Relaxed point defects in GaFe7 (Im-3m)

Each is one defect in a periodic cell, named by the atoms that it adds and removes. Nearby atoms may have rearranged, and its site needn't be the most stable one. Unless it was free, the lattice is the bulk crystal's, which may come from another functional.

One Fe vacancy (Fe55Ga8, net moment 141.9 μB), relaxed in r2SCAN:
63
Lattice="5.7544 5.7544 -5.7544 5.7544 5.7544 5.7544 5.7544 -5.7544 5.7544" pbc="T T T"
Fe 4.333 4.333 -4.294
Ga 2.879 2.879 -2.874
Fe 5.759 2.879 -2.873
Fe 5.775 5.775 -2.868
Fe 7.278 7.277 -1.496
Fe 7.186 1.449 -1.423
Fe 4.332 4.332 -1.445
Fe 7.185 4.308 -1.422
Fe 2.89 2.89 -0.092
Fe 2.885 0.021 0.022
Ga 5.755 0.006 0.007
Fe 5.746 2.877 0.018
Fe 8.634 2.88 0.005
Ga 5.761 5.76 0.001
Fe 8.632 5.771 -0.008
Fe 8.63 8.63 0.078
Fe 7.186 -1.424 1.45
Fe 7.207 1.428 1.43
Fe 10.061 1.424 1.425
Fe 7.203 4.33 1.432
Fe 10.062 4.331 1.432
Fe 10.085 7.185 1.45
Fe 4.257 1.523 1.524
Fe 4.253 4.252 1.509
Fe 7.183 7.183 1.454
Ga 1.611 1.611 1.612
Ga 2.879 -2.875 2.88
Fe 5.759 -2.874 2.88
Fe 2.89 -0.093 2.891
Fe 5.746 0.017 2.878
Fe 8.634 0.004 2.881
Fe 5.831 2.875 2.876
Ga 8.634 2.879 2.88
Fe 11.416 2.89 2.891
Fe 5.739 5.739 2.88
Fe 11.526 5.745 2.878
Fe 8.635 5.759 2.88
Fe 4.205 4.205 4.206
Fe 4.333 -4.295 4.334
Fe 4.332 -1.446 4.333
Fe 7.185 -1.423 4.309
Fe 7.203 1.431 4.331
Fe 10.062 1.431 4.333
Fe 4.253 1.508 4.253
Fe 7.214 4.333 4.334
Fe 10.063 4.332 4.333
Fe 13.017 4.252 4.253
Fe 7.179 7.179 4.307
Fe 10.086 7.185 4.309
Fe 5.739 2.879 5.74
Fe 11.526 2.877 5.747
Ga 5.719 5.718 5.72
Fe 14.388 5.739 5.74
Fe 5.775 -2.869 5.776
Ga 5.761 0 5.762
Fe 8.632 -0.009 5.772
Fe 8.635 2.879 5.76
Fe 10.085 1.449 7.186
Fe 7.183 1.453 7.184
Fe 7.179 4.306 7.18
Fe 10.086 4.308 7.186
Fe 7.278 -1.497 7.279
Fe 8.63 0.077 8.631

One Ga vacancy (Fe56Ga7, net moment 144.8 μB), relaxed in r2SCAN:
63
Lattice="5.7544 5.7544 -5.7544 5.7544 5.7544 5.7544 5.7544 -5.7544 5.7544" pbc="T T T"
Fe 4.399 4.399 -4.399
Ga 2.877 2.877 -2.877
Fe 5.754 2.892 -2.892
Fe 5.754 5.754 -2.801
Fe 4.325 1.451 -1.451
Fe 7.184 1.451 -1.451
Fe 1.356 1.356 -1.356
Fe 4.304 4.304 -1.429
Fe 7.205 4.304 -1.429
Fe 7.205 7.205 -1.429
Fe 2.954 0 0
Ga 5.754 0 0
Fe 8.555 0 0
Fe 2.863 2.863 0
Fe 5.754 2.877 0
Fe 8.646 2.863 0
Ga 5.754 5.754 0
Fe 8.632 5.754 0
Fe 8.646 8.646 0
Fe 1.356 -1.356 1.356
Fe 1.356 1.356 1.356
Fe 10.153 1.356 1.356
Fe 4.304 4.304 1.429
Fe 7.205 4.304 1.429
Fe 7.205 7.205 1.429
Fe 4.325 -1.451 1.451
Fe 7.184 -1.451 1.451
Fe 4.325 1.451 1.451
Fe 7.184 1.451 1.451
Fe 10.058 4.325 1.451
Fe 10.058 7.184 1.451
Fe 5.754 5.754 2.801
Ga 2.877 -2.877 2.877
Fe 5.754 -2.892 2.892
Fe 2.863 0 2.863
Fe 5.754 0 2.877
Fe 8.646 0 2.863
Ga 2.877 2.877 2.877
Fe 5.754 2.892 2.892
Ga 8.632 2.877 2.877
Fe 11.509 2.863 2.863
Fe 8.617 5.754 2.892
Fe 11.509 5.754 2.877
Fe 4.304 -1.429 4.304
Fe 7.205 -1.429 4.304
Fe 4.304 1.429 4.304
Fe 7.205 1.429 4.304
Fe 10.058 1.451 4.325
Fe 10.079 4.304 4.304
Fe 12.938 4.304 4.304
Fe 4.399 -4.399 4.399
Fe 4.399 4.399 4.399
Fe 7.11 4.399 4.399
Fe 5.754 -2.801 5.754
Ga 5.754 0 5.754
Fe 8.632 0 5.754
Fe 5.754 2.801 5.754
Fe 8.617 2.892 5.754
Fe 11.509 2.877 5.754
Fe 7.205 -1.429 7.205
Fe 7.205 1.429 7.205
Fe 10.058 1.451 7.184
Fe 8.646 0 8.646
